Relaxed structures from a DFT study of Ga on Al's site next to a vacancy of N in AlN (P63mc)

They can include metastable forms and reference structures, such as a clean host or a free molecule. Learned potentials proposed many of the starting structures, and made any amorphous part.

A periodic cell (Al149GaN149, charge +1), relaxed in DD-r2SCAN (23.6% exact exchange):
299
Lattice="15.468 0 0 -7.734 13.3956 0 0 0 14.8518" pbc="T T T"
Al 0 1.784 -0.001
Al 3.092 1.788 -0.001
Al 6.186 1.791 0
Al 9.281 1.786 0
Al 12.375 1.783 0
Al -1.547 4.455 0.002
Al 1.547 4.465 0.001
Al 4.638 4.466 -0.001
Al 7.729 4.463 0
Al 10.822 4.451 0.003
Al -3.107 7.07 0.03
Al 0.003 7.142 0.009
Al 3.093 7.143 0.001
Al 6.184 7.143 -0.001
Al 9.267 7.135 0.005
Al 1.555 9.827 0.002
Al 4.642 9.824 -0.001
Al 7.738 9.825 0
Al -1.489 9.872 0.031
Al -6.187 12.497 0.001
Al -3.093 12.518 0.005
Al 0.009 12.514 0.002
Al 3.096 12.503 0
N 0 1.786 1.889
N 3.093 1.786 1.889
N 6.187 1.786 1.89
N 9.28 1.786 1.89
N 12.374 1.787 1.89
N -1.549 4.469 1.89
N 1.545 4.466 1.89
N 4.639 4.465 1.89
N 7.734 4.465 1.89
N 10.828 4.469 1.89
N -0.003 7.145 1.894
N 3.091 7.145 1.89
N 6.187 7.144 1.889
N 9.281 7.143 1.891
N -3.094 7.152 1.887
N -4.624 9.813 1.925
N -1.554 9.819 1.887
N 1.542 9.822 1.889
N 4.64 9.823 1.889
N 7.741 9.821 1.889
N -6.182 12.497 1.889
N -3.093 12.502 1.891
N -0.004 12.5 1.89
N 3.092 12.502 1.89
N 6.189 12.501 1.889
Al 1.547 0.892 2.474
Al 4.639 0.897 2.478
Al 7.733 0.895 2.477
Al 10.828 0.893 2.476
Al 13.921 0.892 2.475
Al 0.001 3.57 2.476
Al 3.093 3.572 2.475
Al 6.185 3.573 2.476
Al 9.278 3.571 2.477
Al 12.374 3.57 2.478
Al -1.539 6.246 2.488
Al 1.55 6.249 2.479
Al 7.729 6.249 2.478
Al 10.817 6.247 2.488
Al 4.639 6.251 2.475
Al -3.089 8.927 2.505
Al 0.008 8.925 2.488
Al 3.095 8.93 2.476
Al 6.188 8.93 2.474
Al 9.278 8.925 2.483
Al -4.638 11.614 2.483
Al -1.549 11.62 2.487
Al 1.548 11.611 2.478
Al 4.641 11.609 2.475
Al 7.735 11.608 2.476
N 1.546 0.892 4.364
N 4.64 0.892 4.367
N 7.733 0.892 4.366
N 10.827 0.893 4.366
N 13.92 0.893 4.365
N -0.002 3.573 4.366
N 3.092 3.572 4.365
N 6.186 3.572 4.366
N 9.281 3.573 4.366
N 12.374 3.573 4.367
N -1.55 6.253 4.371
N 1.544 6.252 4.368
N 4.639 6.252 4.365
N 7.734 6.251 4.367
N 10.83 6.253 4.371
N -3.088 8.927 4.383
N -0.003 8.931 4.372
N 3.091 8.931 4.366
N 6.187 8.931 4.364
N 9.283 8.93 4.371
N -4.639 11.607 4.371
N -1.548 11.606 4.371
N 1.545 11.609 4.367
N 4.64 11.609 4.365
N 7.734 11.609 4.365
Al -0.001 1.785 4.95
Al 6.185 7.145 4.95
Al 4.64 9.824 4.95
Al 6.186 12.503 4.949
Al 3.092 1.787 4.95
Al 6.187 1.787 4.951
Al 9.281 1.786 4.951
Al 12.374 1.785 4.951
Al -1.548 4.462 4.955
Al 1.546 4.464 4.952
Al 4.639 4.465 4.95
Al 7.732 4.464 4.951
Al 10.827 4.462 4.954
Al -3.094 7.141 4.968
Al 0.001 7.143 4.958
Al 3.093 7.145 4.952
Al 9.278 7.143 4.956
Al -4.641 9.823 4.96
Al -1.544 9.824 4.968
Al 1.549 9.825 4.955
Al 7.731 9.824 4.951
Al -6.19 12.504 4.951
Al -3.095 12.505 4.956
Al 0.002 12.504 4.954
Al 3.094 12.503 4.951
N -0.002 1.787 6.841
N 3.092 1.787 6.84
N 6.186 1.786 6.841
N 9.28 1.786 6.842
N 12.373 1.786 6.842
N -1.548 4.466 6.845
N 1.545 4.466 6.842
N 4.639 4.466 6.841
N 7.733 4.465 6.841
N 10.827 4.465 6.844
N -0.002 7.145 6.848
N 3.092 7.145 6.842
N 6.185 7.145 6.84
N 9.279 7.143 6.845
N 1.545 9.824 6.845
N 4.638 9.824 6.841
N 7.732 9.824 6.842
N -6.189 12.503 6.842
N -3.094 12.503 6.845
N -0.001 12.503 6.844
N 3.092 12.503 6.842
N 6.186 12.503 6.84
N -3.095 7.145 6.857
N -4.64 9.823 6.853
N -1.548 9.823 6.858
Al 1.545 0.895 7.424
Al 4.639 0.897 7.424
Al 7.733 0.895 7.425
Al 10.827 0.893 7.425
Al 13.92 0.893 7.425
Al 0 3.571 7.426
Al 3.092 3.573 7.425
Al 6.185 3.573 7.424
Al 9.278 3.571 7.425
Al 12.373 3.57 7.427
Al -1.545 6.248 7.43
Al 7.729 6.25 7.424
Al 10.823 6.247 7.428
Al 1.548 6.25 7.427
Al 4.639 6.251 7.425
Al -3.095 8.931 7.434
Al 0.003 8.93 7.43
Al 3.094 8.93 7.426
Al 6.184 8.93 7.424
Al 9.274 8.929 7.424
Al -4.643 11.615 7.423
Al -1.546 11.615 7.428
Al 1.547 11.611 7.427
Al 4.639 11.61 7.425
Al 7.731 11.611 7.424
N 1.545 0.896 9.315
N 4.639 0.896 9.315
N 7.732 0.894 9.317
N 10.826 0.893 9.317
N 13.92 0.893 9.317
N -0.002 3.573 9.319
N 3.091 3.573 9.316
N 6.185 3.573 9.316
N 9.278 3.572 9.317
N 12.373 3.572 9.32
N 10.824 6.249 9.322
N -1.548 6.251 9.325
N 1.545 6.252 9.319
N 4.638 6.252 9.316
N 7.73 6.25 9.315
N -3.096 8.931 9.343
N -0.001 8.931 9.325
N 3.091 8.931 9.319
N 6.183 8.93 9.315
N 9.274 8.929 9.317
N -4.643 11.615 9.316
N -1.547 11.612 9.322
N 1.545 11.61 9.32
N 4.639 11.61 9.317
N 7.732 11.61 9.315
Al -0.002 1.786 9.9
Al 3.091 1.789 9.899
Al 6.186 1.789 9.899
Al 9.28 1.786 9.899
Al 12.373 1.784 9.9
Al -1.547 4.46 9.902
Al 1.546 4.465 9.9
Al 4.638 4.466 9.899
Al 7.73 4.464 9.899
Al 10.824 4.459 9.9
Al -3.097 7.132 9.885
Al 0.003 7.142 9.901
Al 3.093 7.144 9.9
Al 6.183 7.144 9.899
Al 9.272 7.141 9.895
Al -4.659 9.833 9.877
Al -1.538 9.832 9.885
Al 1.55 9.826 9.902
Al 4.639 9.824 9.9
Al 7.725 9.826 9.896
Al -6.194 12.508 9.896
Al -3.096 12.51 9.895
Al 0.003 12.508 9.9
Al 3.094 12.504 9.9
Al 6.185 12.503 9.899
N -0.002 1.787 11.792
N 3.091 1.787 11.791
N 6.186 1.787 11.791
N 9.28 1.786 11.792
N 12.373 1.787 11.793
N -1.55 4.469 11.796
N 1.544 4.467 11.793
N 4.638 4.466 11.791
N 7.732 4.465 11.791
N 10.826 4.466 11.794
N -3.1 7.147 11.806
N -0.004 7.146 11.795
N 3.09 7.145 11.792
N 6.184 7.145 11.791
N 9.277 7.142 11.786
N -4.653 9.83 11.788
N -1.552 9.827 11.806
N 1.541 9.824 11.796
N 4.638 9.824 11.792
N 7.73 9.824 11.788
N -6.19 12.505 11.788
N -3.093 12.506 11.786
N -0.002 12.502 11.794
N 3.092 12.502 11.793
N 6.186 12.503 11.792
Al -3.109 8.939 12.219
Al 1.544 0.895 12.374
Al 4.639 0.9 12.373
Al 7.733 0.897 12.373
Al 10.827 0.893 12.375
Al 13.92 0.892 12.375
Al 0 3.571 12.374
Al 3.092 3.573 12.375
Al 6.184 3.573 12.374
Al 9.276 3.57 12.373
Al 12.372 3.569 12.375
Al -1.542 6.248 12.372
Al 1.548 6.25 12.375
Al 7.726 6.248 12.373
Al 10.811 6.245 12.37
Al 4.638 6.251 12.374
Al 0.005 8.927 12.372
Al 3.094 8.93 12.374
Al 6.183 8.93 12.374
Al 9.264 8.923 12.364
Al -4.643 11.626 12.364
Al -1.55 11.626 12.37
Al 1.548 11.612 12.375
Al 4.64 11.61 12.375
Al 7.731 11.61 12.373
N 9.276 8.906 14.248
N -4.622 11.625 14.248
N 1.549 0.889 14.266
N 4.642 0.897 14.265
N 7.731 0.894 14.266
N 10.826 0.893 14.267
N 13.922 0.892 14.267
N -0.002 3.575 14.267
N 3.091 3.573 14.266
N 6.185 3.573 14.266
N 9.278 3.573 14.266
N 12.373 3.575 14.268
N 7.731 6.247 14.265
N -1.557 6.268 14.267
N 1.54 6.255 14.268
N 4.637 6.252 14.266
N 10.824 6.255 14.264
N -0.02 8.93 14.267
N 3.089 8.93 14.266
N 6.191 8.93 14.266
N -1.553 11.61 14.264
N 1.543 11.608 14.268
N 4.641 11.609 14.266
N 7.739 11.606 14.265
Ga -4.566 9.78 14.83
Al 6.189 12.501 14.85

A periodic cell (Al149GaN149, net moment 1 μB), relaxed in DD-r2SCAN (23.6% exact exchange):
299
Lattice="15.468 0 0 -7.734 13.3956 0 0 0 14.8518" pbc="T T T"
Al -0.003 1.786 0.002
Al 3.093 1.786 0.001
Al 6.188 1.789 0.001
Al 12.369 1.785 -0.001
Al -1.54 4.445 0.003
Al 1.55 4.463 -0.001
Al 4.644 4.467 0
Al 7.738 4.471 0
Al 3.099 7.145 0
Al 6.195 7.149 0.001
Al 9.292 7.16 0.004
Al 1.545 9.825 0.003
Al 4.641 9.825 0.001
Al 7.74 9.831 0.009
Al -6.203 12.518 0.011
Al -3.104 12.505 0.005
Al 3.088 12.502 0
Al 6.181 12.504 0.003
Ga -4.548 9.836 0.052
N -3.089 7.173 1.845
N -0.007 1.791 1.894
N 3.091 1.788 1.893
N 6.186 1.788 1.892
N 9.278 1.789 1.889
N 12.369 1.789 1.89
N -1.55 4.468 1.892
N 1.546 4.466 1.89
N 4.641 4.467 1.892
N 7.734 4.469 1.89
N 10.829 4.477 1.884
N 0.002 7.143 1.885
N 3.094 7.145 1.891
N 6.188 7.147 1.893
N 9.28 7.153 1.894
N -1.565 9.812 1.871
N 1.541 9.824 1.892
N 4.634 9.825 1.893
N 7.722 9.829 1.9
N -6.2 12.516 1.902
N -3.103 12.505 1.896
N -0.011 12.498 1.887
N 3.087 12.504 1.891
N 6.18 12.506 1.895
N -4.679 9.85 2.02
Al 1.54 0.902 2.481
Al 4.639 0.897 2.477
Al 7.73 0.892 2.472
Al 10.824 0.894 2.474
Al 13.916 0.896 2.477
Al -0.002 3.576 2.477
Al 3.094 3.574 2.475
Al 6.188 3.574 2.475
Al 9.282 3.577 2.471
Al 12.371 3.575 2.473
Al -1.549 6.26 2.46
Al 1.548 6.251 2.473
Al 4.641 6.253 2.476
Al 7.735 6.254 2.476
Al 10.831 6.267 2.46
Al -3.114 8.945 2.483
Al -0.008 8.929 2.465
Al 3.089 8.931 2.476
Al 6.18 8.933 2.479
Al 9.255 8.935 2.504
Al -4.657 11.636 2.509
Al -1.56 11.605 2.468
Al 1.54 11.61 2.474
Al 4.634 11.611 2.477
Al 7.728 11.614 2.484
N 1.543 0.899 4.372
N 4.64 0.896 4.369
N 7.732 0.893 4.364
N 10.825 0.894 4.365
N 13.918 0.895 4.368
N -0.002 3.576 4.367
N 3.093 3.574 4.367
N 6.187 3.574 4.366
N 9.281 3.574 4.362
N 12.372 3.573 4.363
N -1.553 6.255 4.354
N 1.545 6.253 4.364
N 4.64 6.252 4.367
N 7.733 6.251 4.367
N 10.831 6.258 4.356
N -3.093 8.929 4.375
N -0.005 8.933 4.358
N 3.09 8.931 4.367
N 6.181 8.932 4.371
N 9.264 8.927 4.392
N -4.646 11.628 4.395
N -1.552 11.607 4.362
N 1.543 11.61 4.365
N 4.636 11.611 4.368
N 7.73 11.612 4.376
Al 9.279 1.787 4.948
Al 12.371 1.788 4.95
Al -1.55 4.468 4.944
Al 1.546 4.467 4.95
Al 7.733 4.466 4.949
Al 10.827 4.469 4.944
Al -0.003 7.146 4.942
Al 3.092 7.145 4.95
Al -4.648 9.828 4.944
Al 1.543 9.824 4.947
Al -0.004 12.502 4.948
Al -0.004 1.79 4.953
Al 3.092 1.789 4.953
Al 6.187 1.788 4.95
Al 4.64 4.467 4.951
Al -3.094 7.147 4.954
Al 6.186 7.146 4.952
Al 9.279 7.143 4.955
Al -1.549 9.823 4.953
Al 4.635 9.825 4.953
Al 7.725 9.826 4.964
Al -6.195 12.511 4.965
Al -3.094 12.508 4.959
Al 3.089 12.503 4.951
Al 6.182 12.505 4.954
N -0.002 1.786 6.843
N 3.093 1.787 6.844
N 6.187 1.787 6.842
N 9.279 1.786 6.839
N 12.372 1.786 6.841
N -1.547 4.464 6.835
N 1.547 4.465 6.841
N 4.64 4.466 6.842
N 7.734 4.465 6.841
N 10.826 4.464 6.835
N -3.094 7.141 6.844
N 0 7.144 6.834
N 3.094 7.145 6.841
N 6.187 7.145 6.844
N 9.281 7.142 6.846
N -4.641 9.823 6.841
N -1.546 9.824 6.844
N 1.545 9.823 6.839
N 4.639 9.824 6.844
N -3.092 12.504 6.85
N -0.001 12.502 6.84
N 3.091 12.502 6.842
N 6.184 12.503 6.845
N 7.731 9.825 6.853
N -6.191 12.504 6.854
Al 1.546 0.895 7.43
Al 4.64 0.895 7.428
Al 7.733 0.893 7.425
Al 10.826 0.893 7.425
Al 13.919 0.893 7.427
Al 0 3.572 7.424
Al 3.094 3.573 7.427
Al 6.187 3.573 7.426
Al 9.28 3.572 7.423
Al 12.373 3.572 7.421
Al -1.543 6.248 7.419
Al 10.825 6.248 7.422
Al 1.547 6.251 7.423
Al 4.641 6.252 7.427
Al 7.733 6.251 7.427
Al -3.095 8.931 7.422
Al 0.001 8.929 7.423
Al 3.092 8.93 7.426
Al 6.185 8.93 7.431
Al 9.282 8.932 7.428
Al -4.641 11.607 7.428
Al -1.546 11.61 7.427
Al 1.545 11.609 7.425
Al 4.638 11.61 7.428
Al 7.73 11.611 7.433
N 1.549 0.892 9.32
N 4.641 0.893 9.318
N 7.733 0.891 9.316
N 10.826 0.891 9.317
N 13.921 0.891 9.318
N 0.002 3.569 9.314
N 3.095 3.571 9.318
N 6.188 3.572 9.317
N 9.28 3.57 9.315
N 12.375 3.57 9.313
N -1.539 6.244 9.308
N 1.549 6.25 9.315
N 10.824 6.245 9.31
N 4.642 6.251 9.318
N 7.734 6.251 9.318
N -3.089 8.924 9.316
N 0.003 8.927 9.314
N 3.095 8.93 9.318
N 6.189 8.93 9.322
N 9.289 8.931 9.324
N -4.638 11.601 9.325
N -1.546 11.608 9.317
N 1.546 11.607 9.317
N 4.64 11.609 9.319
N 7.733 11.608 9.321
Al 0.001 1.783 9.901
Al 3.094 1.785 9.904
Al 6.187 1.786 9.902
Al 9.28 1.784 9.901
Al 12.374 1.784 9.9
Al -1.544 4.459 9.897
Al 1.548 4.463 9.9
Al 4.641 4.465 9.902
Al 7.735 4.465 9.901
Al 10.827 4.46 9.898
Al -3.091 7.13 9.875
Al 0.003 7.141 9.898
Al 3.096 7.143 9.901
Al 6.189 7.144 9.904
Al 9.281 7.144 9.899
Al -4.629 9.816 9.914
Al -1.542 9.822 9.89
Al 1.548 9.821 9.902
Al 4.642 9.823 9.904
Al 7.739 9.823 9.905
Al -6.187 12.5 9.902
Al -3.094 12.503 9.9
Al 0.001 12.502 9.901
Al 3.093 12.501 9.901
Al 6.187 12.501 9.904
N 0.001 1.78 11.791
N 3.094 1.784 11.795
N 6.188 1.786 11.793
N 9.279 1.784 11.793
N 12.374 1.782 11.791
N -1.542 4.455 11.787
N 1.549 4.462 11.792
N 4.642 4.465 11.793
N 7.736 4.466 11.793
N 10.827 4.458 11.79
N -3.09 7.106 11.76
N 0.004 7.141 11.789
N 3.097 7.144 11.792
N 6.191 7.145 11.795
N 9.285 7.144 11.789
N -4.6 9.801 11.826
N -1.536 9.824 11.786
N 1.547 9.82 11.794
N 4.644 9.822 11.795
N 7.747 9.822 11.796
N -6.185 12.496 11.789
N -3.092 12.504 11.787
N -0.001 12.501 11.793
N 3.092 12.5 11.793
N 6.188 12.5 11.795
Al 1.548 0.888 12.379
Al 4.641 0.892 12.379
Al 7.732 0.891 12.377
Al 10.826 0.891 12.376
Al 13.921 0.89 12.377
Al 0.004 3.565 12.376
Al 3.096 3.571 12.378
Al 6.189 3.573 12.377
Al 9.28 3.57 12.376
Al 12.377 3.568 12.373
Al -1.535 6.238 12.372
Al 1.552 6.248 12.375
Al 10.826 6.245 12.36
Al 4.645 6.252 12.378
Al 7.739 6.253 12.378
Al -3.042 8.874 12.355
Al 0.003 8.923 12.383
Al 3.097 8.929 12.378
Al 6.195 8.932 12.38
Al 9.295 8.929 12.391
Al -4.635 11.61 12.385
Al -1.551 11.61 12.368
Al 1.546 11.606 12.376
Al 4.64 11.609 12.378
Al 7.737 11.609 12.381
N 1.54 0.903 14.269
N 4.645 0.898 14.27
N 7.73 0.886 14.268
N 10.824 0.892 14.267
N 13.917 0.894 14.269
N 0.006 3.565 14.267
N 3.098 3.573 14.268
N 6.193 3.575 14.268
N 9.287 3.579 14.267
N 12.374 3.571 14.265
N -1.517 6.213 14.261
N 1.555 6.25 14.266
N 4.647 6.253 14.269
N 7.745 6.256 14.27
N 10.849 6.28 14.253
N -0.001 8.93 14.273
N 3.093 8.931 14.269
N 6.191 8.935 14.271
N 9.274 8.931 14.271
N -1.567 11.586 14.257
N 1.541 11.608 14.267
N 4.635 11.611 14.27
N 7.727 11.615 14.273
N -4.662 11.682 14.257
Al 10.837 4.477 14.846
Al 0.008 7.139 14.847
Al -3.044 7.158 14.794
Al -1.597 9.79 14.828
Al -0.011 12.49 14.848
Al 9.279 1.787 14.85

A periodic cell (Al149GaN149, charge -1), relaxed in DD-r2SCAN (23.6% exact exchange):
299
Lattice="15.468 0 0 -7.734 13.3956 0 0 0 14.8518" pbc="T T T"
Al 0.002 1.79 0.005
Al 3.099 1.801 0.004
Al 6.188 1.805 0.01
Al 9.281 1.79 0.003
Al 12.375 1.787 0.002
Al -1.543 4.467 0.005
Al 1.556 4.471 -0.001
Al -3.087 7.146 0.001
Al 0.015 7.143 0.004
Al -1.54 9.825 0.006
Al 1.563 9.816 0.01
Al -6.184 12.509 0.001
Al -3.09 12.509 0.006
Al 0.003 12.505 0.009
Al 3.096 12.503 0.003
N 6.348 7.238 1.722
N 0 1.789 1.895
N 3.096 1.798 1.894
N 6.19 1.808 1.906
N 9.282 1.79 1.894
N 12.374 1.787 1.893
N -1.545 4.465 1.895
N 1.549 4.467 1.889
N 4.643 4.463 1.861
N 7.734 4.472 1.881
N 10.83 4.466 1.89
N -3.08 7.146 1.892
N 0.011 7.141 1.894
N 3.092 7.149 1.861
N 9.316 7.149 1.879
N -4.629 9.831 1.888
N -1.537 9.826 1.896
N 1.566 9.817 1.906
N 4.645 9.821 1.881
N 7.755 9.853 1.879
N -6.18 12.515 1.892
N -3.087 12.512 1.896
N 0.006 12.507 1.9
N 3.096 12.504 1.894
N 6.188 12.506 1.89
Al 7.748 6.27 2.443
Al 6.209 8.935 2.443
Al 1.553 0.905 2.477
Al 4.642 0.909 2.479
Al 7.73 0.904 2.48
Al 10.826 0.893 2.477
Al 13.921 0.894 2.476
Al 0.009 3.578 2.481
Al 3.112 3.599 2.477
Al 6.166 3.614 2.497
Al 9.273 3.58 2.472
Al 12.375 3.573 2.476
Al -1.534 6.252 2.477
Al 1.578 6.255 2.477
Al 10.84 6.254 2.473
Al -3.086 8.932 2.474
Al 0.014 8.926 2.479
Al 3.118 8.892 2.497
Al 9.286 8.935 2.462
Al -4.636 11.617 2.474
Al -1.543 11.613 2.479
Al 1.554 11.602 2.48
Al 4.642 11.6 2.472
Al 7.741 11.62 2.473
Ga 4.797 6.343 2.587
N 7.728 6.251 4.344
N 6.183 8.926 4.344
N 1.544 0.894 4.369
N 4.637 0.9 4.371
N 7.721 0.906 4.371
N 10.821 0.89 4.368
N 13.916 0.889 4.367
N -0.002 3.572 4.374
N 3.086 3.575 4.369
N 6.124 3.637 4.399
N 9.264 3.575 4.365
N 12.368 3.571 4.367
N 1.544 6.245 4.369
N -1.548 6.25 4.369
N 10.824 6.252 4.365
N 3.118 8.845 4.399
N -3.091 8.932 4.366
N 0.003 8.926 4.371
N 9.282 8.932 4.356
N -4.639 11.612 4.366
N -1.547 11.611 4.369
N 1.551 11.593 4.371
N 4.634 11.595 4.365
N 7.732 11.608 4.365
Al 6.084 7.086 4.82
Al 12.369 1.784 4.95
Al 7.709 4.479 4.948
Al 10.817 4.466 4.945
Al -3.096 7.144 4.948
Al 9.264 7.146 4.939
Al -4.642 9.824 4.944
Al 4.639 9.797 4.948
Al 7.726 9.81 4.939
Al -6.19 12.502 4.948
Al 0.001 12.504 4.949
Al 6.182 12.494 4.945
Al -0.003 1.786 4.951
Al 3.091 1.794 4.954
Al 6.167 1.822 4.956
Al 9.273 1.79 4.95
Al -1.55 4.464 4.951
Al 1.553 4.47 4.965
Al 0.005 7.14 4.954
Al -1.542 9.823 4.951
Al 1.567 9.789 4.956
Al -3.093 12.509 4.951
Al 3.092 12.495 4.95
Al 4.543 4.562 5.076
Al 3.128 7.013 5.076
N -0.008 1.781 6.844
N 3.079 1.77 6.847
N 6.188 1.772 6.845
N 9.278 1.784 6.842
N 12.369 1.784 6.842
N -1.556 4.463 6.844
N 7.727 4.458 6.842
N 10.822 4.463 6.837
N -3.105 7.144 6.84
N -0.022 7.141 6.847
N 6.163 7.132 6.777
N 9.27 7.142 6.83
N -4.645 9.822 6.836
N -1.551 9.823 6.843
N 1.534 9.833 6.845
N 4.629 9.822 6.842
N 7.726 9.817 6.83
N -6.194 12.495 6.84
N -3.097 12.5 6.843
N -0.003 12.502 6.84
N 3.09 12.503 6.842
N 6.182 12.5 6.837
N 1.536 4.46 6.861
N 4.631 4.379 6.958
N 3.013 7.181 6.958
Al 4.598 6.228 7.34
Al 1.537 0.882 7.427
Al 4.635 0.892 7.428
Al 7.732 0.888 7.425
Al 10.823 0.891 7.425
Al 13.915 0.889 7.424
Al -0.01 3.567 7.43
Al 9.275 3.573 7.42
Al 12.367 3.57 7.424
Al -1.562 6.25 7.427
Al 7.706 6.253 7.393
Al 10.815 6.25 7.416
Al -3.099 8.93 7.422
Al -0.004 8.928 7.428
Al 6.174 8.907 7.393
Al 9.273 8.927 7.411
Al -4.644 11.607 7.422
Al -1.55 11.609 7.425
Al 1.54 11.612 7.425
Al 4.637 11.606 7.42
Al 7.726 11.601 7.416
Al 3.069 3.543 7.467
Al 6.194 3.546 7.452
Al 1.508 6.246 7.467
Al 3.074 8.951 7.452
N 1.54 0.887 9.32
N 4.637 0.89 9.321
N 7.733 0.889 9.318
N 10.825 0.892 9.317
N 13.916 0.891 9.316
N -0.013 3.566 9.322
N 3.069 3.556 9.348
N 6.199 3.557 9.336
N 9.283 3.569 9.311
N 12.37 3.57 9.316
N -1.557 6.25 9.32
N 1.52 6.239 9.348
N 4.634 6.249 9.285
N 10.824 6.249 9.308
N 7.728 6.25 9.293
N -3.096 8.93 9.315
N -0.005 8.93 9.321
N 6.182 8.927 9.293
N 9.281 8.931 9.301
N 3.086 8.95 9.336
N -4.643 11.609 9.315
N -1.549 11.609 9.319
N 1.542 11.613 9.318
N 4.638 11.614 9.311
N 7.73 11.609 9.308
Al -0.005 1.782 9.904
Al 3.088 1.776 9.914
Al 6.187 1.779 9.91
Al 9.277 1.786 9.901
Al 12.371 1.785 9.901
Al -1.554 4.464 9.904
Al 1.532 4.458 9.919
Al 4.637 4.465 9.869
Al 7.735 4.465 9.889
Al 10.824 4.465 9.897
Al -3.101 7.144 9.899
Al -0.013 7.146 9.914
Al 3.091 7.142 9.869
Al 6.172 7.137 9.87
Al 9.274 7.144 9.879
Al -4.644 9.822 9.896
Al -1.55 9.823 9.903
Al 1.54 9.828 9.91
Al 4.64 9.826 9.889
Al 7.73 9.819 9.879
Al -6.192 12.498 9.899
Al -3.096 12.501 9.903
Al -0.002 12.503 9.906
Al 3.091 12.501 9.901
Al 6.184 12.501 9.897
N -0.002 1.785 11.795
N 3.094 1.78 11.801
N 6.187 1.781 11.797
N 9.28 1.785 11.793
N 12.373 1.786 11.793
N -1.549 4.466 11.795
N 1.54 4.462 11.802
N 4.64 4.464 11.769
N 7.74 4.462 11.774
N 10.828 4.466 11.788
N -3.093 7.146 11.79
N -0.006 7.149 11.801
N 3.091 7.146 11.769
N 6.192 7.148 11.765
N 9.289 7.149 11.768
N -4.638 9.826 11.788
N -1.547 9.825 11.795
N 1.541 9.828 11.797
N 4.639 9.832 11.774
N 7.741 9.829 11.768
N -6.186 12.504 11.79
N -3.093 12.503 11.795
N 0 12.504 11.798
N 3.092 12.504 11.793
N 6.187 12.504 11.788
Al 7.743 6.249 12.34
Al 4.64 6.252 12.344
Al 6.189 8.941 12.34
Al 1.547 0.894 12.382
Al 4.642 0.894 12.386
Al 7.733 0.895 12.384
Al 10.826 0.893 12.378
Al 13.921 0.893 12.378
Al -0.002 3.572 12.384
Al 3.098 3.576 12.37
Al 6.186 3.577 12.361
Al 9.28 3.574 12.374
Al 12.373 3.573 12.378
Al -1.547 6.252 12.382
Al 1.551 6.255 12.37
Al 10.827 6.253 12.37
Al -3.093 8.931 12.377
Al 0.001 8.933 12.386
Al 3.096 8.928 12.361
Al 9.28 8.931 12.363
Al -4.64 11.611 12.377
Al -1.546 11.611 12.382
Al 1.547 11.609 12.384
Al 4.64 11.61 12.374
Al 7.735 11.61 12.37
N 6.191 3.579 14.25
N 7.765 6.241 14.212
N 4.656 6.261 14.223
N 3.101 8.932 14.25
N 6.193 8.963 14.212
N 1.55 0.899 14.271
N 4.645 0.899 14.276
N 7.733 0.896 14.276
N 10.828 0.894 14.269
N 13.922 0.896 14.269
N 0.001 3.574 14.272
N 3.099 3.58 14.257
N 9.285 3.572 14.264
N 12.376 3.573 14.269
N -1.54 6.252 14.271
N 1.555 6.254 14.257
N 10.837 6.253 14.26
N -3.088 8.933 14.268
N 0.006 8.933 14.276
N 9.286 8.934 14.255
N -4.636 11.614 14.268
N -1.544 11.612 14.273
N 1.548 11.609 14.276
N 4.641 11.615 14.264
N 7.74 11.619 14.26
Al 4.648 4.489 14.846
Al 7.733 4.473 14.839
Al 3.117 7.14 14.846
Al 9.284 7.145 14.841
Al 6.22 7.164 14.761
Al -4.637 9.826 14.849
Al 4.645 9.82 14.839
Al 7.736 9.828 14.841
Al 10.828 4.468 14.85
Al 6.189 12.503 14.85
